Relaxed structures: amorphous C80H20 at 2.097 g/cm³

A learned potential made each cell by melting and quenching, and DFT then relaxed it at 0 K.

A cell of the glass, at a fixed density (C95H24), relaxed in r2SCAN+rVV10:
119
Lattice="9.7354 0 0 0 9.7354 0 0 0 9.7354" pbc="T T T"
C 5.72 5.359 0.073
H 6.344 9.453 0.101
C 1.201 5.69 0.218
C 6.445 8.387 0.181
C 7.861 1.262 0.267
C 2.028 3.217 0.269
C 0.326 0.329 0.473
C 2.769 0.851 0.66
C 8.212 6.047 0.733
C 1.884 4.603 0.787
C 2.975 2.234 0.887
H 3.458 8.605 0.988
C 0.817 6.798 1.063
C 6.79 5.648 1.23
C 3.628 9.65 1.207
C 6.735 3.234 1.411
C 9.136 6.809 1.478
C 7.602 1.121 1.639
C 4.131 2.587 1.564
C 6.18 8.014 1.568
H 4.361 3.632 1.708
C 9.687 9.655 1.772
C 4.734 0.277 1.941
C 1.554 7.61 1.922
C 5.1 1.622 1.963
C 6.196 6.774 2.04
C 6.482 1.949 2.055
C 6.936 4.359 2.107
C 2.179 4.683 2.187
C 8.446 0.285 2.36
H 9.356 4.047 2.508
C 5.588 8.967 2.542
H 1.372 2.698 2.673
C 2.605 7.149 2.727
C 9.148 7.54 2.703
C 0.584 8.575 2.655
C 1.768 3.648 3.01
C 2.463 5.799 3.053
H 4.706 5.891 3.251
C 5.466 6.667 3.331
C 8.896 4.013 3.489
C 7.542 4.187 3.539
H 8.576 7.283 3.584
C 4.834 8.064 3.576
C 3.272 8.024 3.728
C 6.555 9.312 3.683
C 7.909 9.541 3.677
H 3.458 2.389 3.919
C 1.162 9.364 3.869
H 6.119 6.36 4.145
C 2.52 9.307 4.055
H 3.871 4.678 4.246
C 1.446 4.202 4.271
C 2.07 5.463 4.406
C 4.355 2.67 4.452
C 0.065 3.948 4.64
C 4.602 3.977 4.591
C 5.552 8.854 4.743
C 5.211 1.581 4.827
H 6.285 1.723 4.77
C 0.332 0.291 4.909
C 7.015 4.187 4.917
C 8.663 9.683 4.936
C 4.705 0.355 5.033
C 3.006 7.532 5.122
C 3.234 0.163 5.286
C 5.755 4.366 5.349
H 2.467 2.228 5.404
C 2.298 6.415 5.463
H 0.094 7.257 5.624
C 6.064 7.871 5.752
C 9.34 3.861 5.89
H 5.512 6.95 5.92
C 0.997 0.859 6.037
C 2.445 1.292 5.966
C 7.902 3.712 6.065
C 3.018 8.65 6.129
C 7.956 9.361 6.141
H 7.69 2.633 6.173
C 7.298 8.028 6.214
H 5.612 4.472 6.424
H 1.958 8.725 6.428
C 9.464 6.831 6.552
H 0.283 3.847 6.729
C 1.994 6.426 6.881
C 8.151 7.03 6.928
H 7.549 4.142 7.009
C 7.827 0.44 7.347
C 0.547 1.018 7.351
C 2.91 1.566 7.439
H 2.754 4.533 7.404
C 0.687 6.23 7.419
C 3.672 8.178 7.378
C 3.082 6.97 7.699
C 4.3 1.193 7.846
C 4.07 2.488 7.844
C 5.308 0.258 7.901
C 6.637 0.843 8.008
C 9.063 0.827 7.956
C 3.583 4.752 8.063
C 7.756 6.394 8.095
C 4.828 8.618 8.071
C 1.619 1.424 8.327
H 6.721 6.45 8.324
C 4.448 3.75 8.352
H 0.58 3.409 8.488
C 3.823 6.052 8.452
C 0.308 5.834 8.743
C 1.324 2.769 8.947
C 6.863 1.86 9.132
C 8.659 5.932 9.068
C 5.371 7.789 9.071
H 1.954 9.128 9.084
C 5.541 4.08 9.243
C 4.947 6.439 9.224
C 9.021 0.832 9.413
C 1.682 0.375 9.496
H 7.459 8.147 9.581
C 6.421 3.044 9.692

A cell of the glass, at a fixed density (C95H24), relaxed in r2SCAN+rVV10:
119
Lattice="9.7354 0 0 0 9.7354 0 0 0 9.7354" pbc="T T T"
C 8.495 4.708 0.072
H 8.539 0.751 0.158
H 5.459 2.427 0.154
C 9.604 0.852 0.367
C 3.033 1.179 0.391
C 6.188 7.057 0.428
C 3.704 7.099 0.477
H 6.172 9.241 0.462
C 2.088 3.251 0.596
C 3.777 0.074 0.699
C 5.218 4.875 0.823
C 0.917 3.863 0.948
C 8.579 7.577 0.973
H 4.335 4.322 1.107
C 4.961 6.442 1.09
C 1.332 7.495 1.11
C 3.009 2.368 1.246
C 7.883 4.459 1.376
C 7.308 7.213 1.438
H 4.325 0.185 1.639
C 0.253 0.791 1.628
C 6.446 4.234 1.594
C 2.659 7.259 1.566
C 0.019 7.485 1.801
C 0.482 4.085 2.229
C 3.6 2.88 2.367
C 8.818 4.229 2.426
C 4.731 6.731 2.509
C 6.185 3.294 2.654
C 7.117 6.933 2.79
C 3.431 7.165 2.771
C 0.631 0.76 2.863
C 4.916 2.659 2.997
C 2.886 3.902 3.04
C 1.436 4.043 3.204
C 9.494 7.317 3.19
C 5.845 6.484 3.32
H 0.735 1.677 3.434
H 0.893 9.566 3.365
C 7.226 3.046 3.642
C 8.453 3.724 3.676
C 8.202 7.104 3.682
C 3.571 4.778 3.801
H 0.581 7.328 3.893
C 4.787 1.877 4.14
C 2.924 7.076 4.141
C 2.753 5.751 4.421
C 0.994 4.268 4.54
C 5.794 5.662 4.47
C 7.123 2.005 4.562
C 5.941 1.283 4.67
C 9.462 3.54 4.709
C 4.726 4.8 4.697
C 2.603 8.063 5.037
C 3.646 1.914 5.122
C 7.742 6.913 5.084
C 4.793 8.901 5.123
C 3.441 9.24 5.066
H 4.979 7.837 5.197
C 5.966 9.711 5.205
C 1.807 5.118 5.259
C 6.926 5.697 5.345
C 2.8 0.756 5.392
C 8.181 1.679 5.429
C 9.356 2.419 5.511
C 7.197 9.249 5.711
H 9.433 5.727 5.931
C 3.709 2.902 6.041
C 7.371 7.847 5.978
C 8.146 0.458 6.143
C 1.563 0.691 6.063
C 4.499 4.179 6.088
C 1.856 7.928 6.237
H 6.284 3.047 6.378
C 0.709 1.916 6.467
C 6.966 4.994 6.496
H 4.004 6.173 6.475
H 1.381 2.753 6.596
C 1.208 9.136 6.638
C 2.075 5.386 6.67
C 5.886 3.964 6.806
H 3.096 2.728 6.906
C 3.67 5.232 6.942
C 9.386 5.241 6.9
H 6.858 7.476 6.857
H 5.969 1.471 7.009
C 1.867 6.816 7.078
C 8.919 0.326 7.297
C 0.872 4.8 7.393
C 8.086 5.094 7.407
C 0.135 8.982 7.533
C 9.627 1.589 7.743
H 8.897 2.398 7.915
H 6.331 6.609 8.04
C 5.827 1.279 8.063
H 4.94 0.649 8.151
C 5.674 3.735 8.275
H 6.696 0.717 8.41
C 4.032 5.48 8.392
H 3.098 3.478 8.454
C 0.951 3.986 8.49
C 2.064 6.964 8.496
H 6.018 8.567 8.588
C 0.076 8.188 8.719
H 3.772 8.658 8.656
C 5.649 2.522 8.826
C 7.757 5.271 8.776
C 2.153 3.141 8.861
H 7.742 8.35 8.861
C 0.69 1.239 8.986
C 5.325 4.972 9.031
C 6.468 6.04 8.956
C 3.242 6.358 9.039
C 2.03 1.583 9.051
C 1.227 7.612 9.371
C 8.633 8.031 9.371
C 0.096 4.194 9.592
C 5.707 8.436 9.621
C 4.163 8.563 9.674

A cell of the glass, at a fixed density (C91H22), relaxed in r2SCAN+rVV10:
113
Lattice="9.594 0 0 0 9.594 0 0 0 9.594" pbc="T T T"
H 4.557 8.176 0.097
C 6.864 9.01 0.445
C 1.979 0.798 0.511
C 7.493 5.4 0.457
C 9.461 9.11 0.531
C 4.816 2.916 0.595
C 8.789 5.938 0.704
C 2.399 2.22 0.805
C 0.103 3.736 0.797
C 7.257 4.025 0.882
C 0.292 5.132 0.85
H 8.873 6.995 0.879
C 8.184 9.315 1.044
C 6.134 3.221 1.185
C 0.938 0.174 1.284
C 8.452 3.357 1.272
H 6.199 8.751 1.279
C 1.214 2.992 1.461
C 1.553 5.367 1.498
H 2.474 8.159 1.473
H 1.994 6.331 1.662
C 3.78 2.571 1.767
H 8.136 0.121 2.038
C 2.007 4.191 1.961
H 3.799 7.149 2.035
H 3.94 8.925 1.988
C 6.192 2.271 2.239
C 3.274 8.085 2.212
C 8.583 2.429 2.334
C 0.378 2.09 2.375
H 4.515 5.444 2.367
C 0.632 0.72 2.603
C 4.855 1.846 2.583
C 3.165 3.732 2.724
C 7.388 1.91 2.937
H 7.803 6.673 2.981
C 4.134 4.754 3.116
H 5.195 7.578 3.326
C 2.76 8.213 3.611
C 4.843 1.211 3.785
H 1.851 2.382 3.849
C 5.874 6.93 3.854
C 7.324 7.115 3.878
H 7.666 8.157 3.921
C 0.212 0.361 4.045
H 2.602 6.184 4.035
C 7.334 1.072 4.087
C 2.379 3.3 4.099
H 6.975 4.516 4.157
C 2.67 9.515 4.239
C 1.351 4.304 4.45
C 4.527 4.865 4.388
C 2.506 7.178 4.434
C 6.005 0.784 4.468
C 0.528 5.189 4.697
C 1.467 0.39 4.777
C 3.838 0.66 4.759
C 8.673 0.786 4.761
C 5.452 5.906 4.822
C 6.808 5.113 5.071
C 7.761 6.277 5.114
C 3.283 3.017 5.276
C 9.268 6.151 5.257
H 5.203 8.549 5.263
C 5.109 0.015 5.445
C 4.34 3.845 5.411
C 1.696 1.253 5.872
C 3.172 1.638 5.868
C 2.445 7.285 5.923
C 8.899 1.405 6.064
C 4.962 6.685 6.112
H 6.806 1.674 6.238
C 6.676 4.146 6.219
C 5.437 3.602 6.309
C 7.337 6.988 6.35
C 0.018 7.097 6.263
C 0.618 1.848 6.527
C 7.752 2.075 6.533
C 3.637 7.093 6.584
H 9.338 4.847 6.668
C 1.242 7.552 6.719
C 7.816 3.413 6.8
C 6.052 7.185 6.809
C 4.968 0.392 6.865
H 5.338 2.748 6.956
C 8.444 7.412 7.032
C 3.952 1.257 7.104
C 9.102 3.96 7.289
H 1.354 5.455 7.33
C 0.713 3.044 7.354
C 5.717 9.459 7.937
C 2.039 4.974 8.003
C 5.902 8.007 8.048
C 1.202 8.234 8.01
C 1.865 3.558 8.08
C 3.436 7.326 8.116
H 4.716 3.617 8.231
H 8.936 4.417 8.271
C 8.391 7.929 8.321
C 3.638 1.458 8.534
C 3.041 5.817 8.541
C 2.49 8.509 8.483
C 9.576 8.497 8.786
C 4.715 7.489 8.86
C 2.895 2.804 8.959
C 2.7 0.241 9.069
C 7.03 7.792 9.058
C 5.903 0.525 9.164
C 4.147 3.738 9.159
C 4.127 5.238 9.215
C 4.942 1.535 9.405
C 5.191 6.174 9.353
C 6.565 6.338 9.591

A cell of the glass, at a fixed density (C94H24), relaxed in r2SCAN+rVV10:
118
Lattice="9.7019 0 0 0 9.7019 0 0 0 9.7019" pbc="T T T"
H 3.773 8.987 0.098
C 4.962 3.843 0.203
C 7.943 4.427 0.242
C 3.646 4.459 0.241
H 9.475 7.552 0.34
C 6.607 0.532 0.427
C 8.632 8.227 0.375
C 1.641 2.037 0.472
C 4.97 2.598 0.64
H 5.981 6.575 0.705
C 2.799 1.065 0.756
C 3.261 5.668 0.755
C 6.022 1.717 1.014
C 8.943 2.351 1.028
C 0.453 5.323 1.017
C 0.49 1.702 1.12
C 3.953 1.871 1.352
C 8.754 5.082 1.421
C 7.67 8.175 1.355
C 6.751 9.23 1.47
H 6.41 5.21 1.705
C 6.155 6.278 1.741
H 1.162 5.411 1.825
C 3.664 6.4 1.9
C 2.198 0.338 2.037
H 0.078 9.502 2.02
C 2.421 8.639 2.123
C 0.71 0.685 2.176
C 8.11 2.167 2.173
C 2.875 7.522 2.152
C 6.675 2.225 2.255
C 8.592 6.281 2.424
C 7.344 7.107 2.357
H 1.737 3.556 2.499
H 9.492 6.889 2.461
C 4.933 6.46 2.575
C 6.079 9.099 2.677
C 3.841 1.901 2.762
C 8.728 4.871 2.949
H 5.287 0.034 3.047
C 2.921 0.989 3.175
C 6.081 2.763 3.398
C 1.576 4.143 3.394
C 0.311 1.329 3.472
C 8.76 1.931 3.45
C 4.631 2.888 3.504
C 6.555 7.923 3.551
C 0.314 4.635 3.709
H 6.759 5.337 3.76
C 5.255 7.046 3.805
H 9.541 8.074 3.86
C 7.619 4.721 3.993
C 4.049 3.994 4.058
C 2.697 4.493 4.181
C 2.363 0.779 4.486
C 7.036 3.35 4.45
H 4.742 4.677 4.514
C 1.095 1.423 4.606
C 8.251 2.493 4.614
C 9.532 8.508 4.849
C 7.066 8.689 4.799
C 0.099 5.177 4.977
H 3.758 9.133 4.989
C 4.655 7.076 5.102
C 2.493 5.477 5.184
C 8.331 5.279 5.269
H 8.041 6.325 5.425
H 0.779 8.578 5.356
C 8.363 8.929 5.418
C 2.923 9.677 5.394
H 5.894 4.713 5.611
C 6.007 9.125 5.627
C 1.189 5.651 5.668
C 0.662 2.073 5.776
C 9.043 2.573 5.794
C 6.505 3.831 5.827
C 3.568 6.306 5.802
C 5.058 8.147 5.902
C 6.111 0.579 6.544
C 7.735 4.466 6.493
C 5.172 1.662 6.649
H 1.052 6.238 6.555
C 3.776 1.511 6.745
C 5.614 3.033 6.715
C 3.016 0.243 6.83
C 8.335 9.469 6.784
C 1.478 2.459 6.874
C 2.928 2.59 6.893
C 8.58 3.319 6.925
H 4.564 8.255 6.858
C 3.359 6.477 7.119
H 6.762 6.238 7.212
C 7.245 0.415 7.378
C 4.898 3.872 7.611
C 7.484 5.5 7.586
H 0.058 7.184 7.623
C 3.524 3.61 7.698
H 8.415 6.043 7.752
C 0.58 8.119 7.752
C 9.383 9.273 7.842
H 0.278 0.487 7.966
C 1.892 8.141 7.993
C 2.683 9.391 8.018
C 0.823 2.779 8.064
C 9.109 3.02 8.197
C 2.664 6.844 8.183
H 0.314 5.745 8.65
C 5.745 4.362 8.792
C 7.328 0.284 8.889
H 4.259 0.725 8.938
C 2.828 3.824 8.921
C 6.991 4.889 8.851
C 8.463 9.162 9.053
C 1.718 3.03 9.169
C 3.381 0.177 9.286
C 2.284 6.14 9.431
C 0.932 5.769 9.535
C 8.585 3.235 9.603

A cell of the glass, at a fixed density (C95H24), relaxed in r2SCAN+rVV10:
119
Lattice="9.7354 0 0 0 9.7354 0 0 0 9.7354" pbc="T T T"
C 5.553 6.595 0.006
C 4.989 0.485 0.056
C 1.526 6.61 0.149
H 4.391 3.03 0.174
C 3.215 4.806 0.254
C 9.358 8.226 0.273
C 6.548 2.266 0.444
H 8.96 4.173 0.503
C 8.059 4.776 0.602
C 4.709 8.895 0.563
H 7.327 8.692 0.689
C 5.587 1.414 0.981
H 7.161 2.809 1.146
H 8.719 0.887 1.292
C 1.026 1.607 1.262
C 5.648 6.258 1.337
C 0.286 8.879 1.293
C 1.828 6.956 1.486
H 0.692 2.601 1.571
C 3.171 4.891 1.697
C 9.638 0.55 1.761
H 1.937 1.359 1.824
C 6.115 5.04 1.883
C 7.572 5.032 1.908
C 1.4 8.256 1.932
C 4.742 8.444 1.885
H 7.314 0.178 2.149
C 5.424 7.244 2.216
H 0.325 4.645 2.283
C 2.494 5.943 2.303
C 5.587 1.267 2.505
C 5.358 4.098 2.485
C 3.955 3.975 2.571
C 6.701 0.624 2.916
H 5.935 3.377 3.035
C 8.172 5.009 3.11
C 1.89 8.916 3.084
C 9.583 0.53 3.269
C 9.626 4.751 3.291
C 4.343 8.43 3.276
H 0.295 6.829 3.533
C 4.716 1.812 3.595
C 3.642 2.934 3.561
C 5.413 7.439 3.623
C 2.171 5.782 3.708
C 3.087 8.59 3.793
C 0.928 9.666 3.836
C 0.035 3.406 3.958
C 0.687 5.905 3.977
C 8.65 2.614 4.186
C 7.229 0.414 4.287
C 7.378 4.738 4.307
C 8.667 1.087 4.378
C 2.446 2.546 4.444
H 7.468 9.084 4.367
H 2.536 1.482 4.65
C 7.566 3.41 4.716
C 1.163 3.139 4.811
C 6.048 6.998 4.769
C 5.067 1.574 4.903
C 3.007 5.732 4.942
H 0.465 5.935 5.044
C 3.549 3.303 5.133
C 6.706 5.705 5.114
C 2.76 8.214 5.116
C 0.92 9.704 5.267
C 6.188 0.725 5.417
C 9.358 0.56 5.71
C 3.352 4.633 5.699
C 2.949 6.944 5.677
C 4.447 2.456 5.861
C 5.739 7.861 5.884
C 1.83 8.912 5.905
C 7.173 2.93 6.027
H 8.632 8.242 5.983
C 5.594 9.245 6.111
C 0.928 3.368 6.23
H 9.475 1.398 6.391
C 6.71 1.699 6.471
C 6.738 5.292 6.468
C 8.672 9.2 6.513
C 0.236 4.491 6.723
C 7.118 4.015 6.924
H 7.681 9.47 6.855
H 2.04 1.687 6.954
C 2.572 6.951 7.031
C 3.39 4.723 7.135
C 5.508 7.213 7.112
C 4.691 2.666 7.192
C 1.437 2.536 7.263
C 1.83 8.233 7.256
H 0.802 7.866 7.436
H 9.263 9.079 7.418
C 0.023 5.436 7.483
C 6.112 6.044 7.474
C 5.097 9.376 7.469
C 5.873 1.856 7.776
C 2.731 5.804 7.808
C 3.977 3.687 7.921
H 8.438 6.961 7.919
C 5.003 8.1 8.037
C 9.369 6.516 8.248
C 7.221 3.753 8.301
C 2.072 9.157 8.316
C 5.256 0.652 8.382
C 1.077 2.599 8.618
C 6.691 2.57 8.809
C 6.229 5.777 8.843
H 7.557 8.185 8.777
C 1.843 0.401 8.997
H 0.551 3.478 8.974
C 7.245 4.844 9.231
C 2.436 5.718 9.223
H 8.065 0.057 9.262
C 3.924 3.786 9.304
C 0.262 7.102 9.358
C 4.983 7.836 9.376
C 1.347 1.58 9.539
C 8.019 8.746 9.582
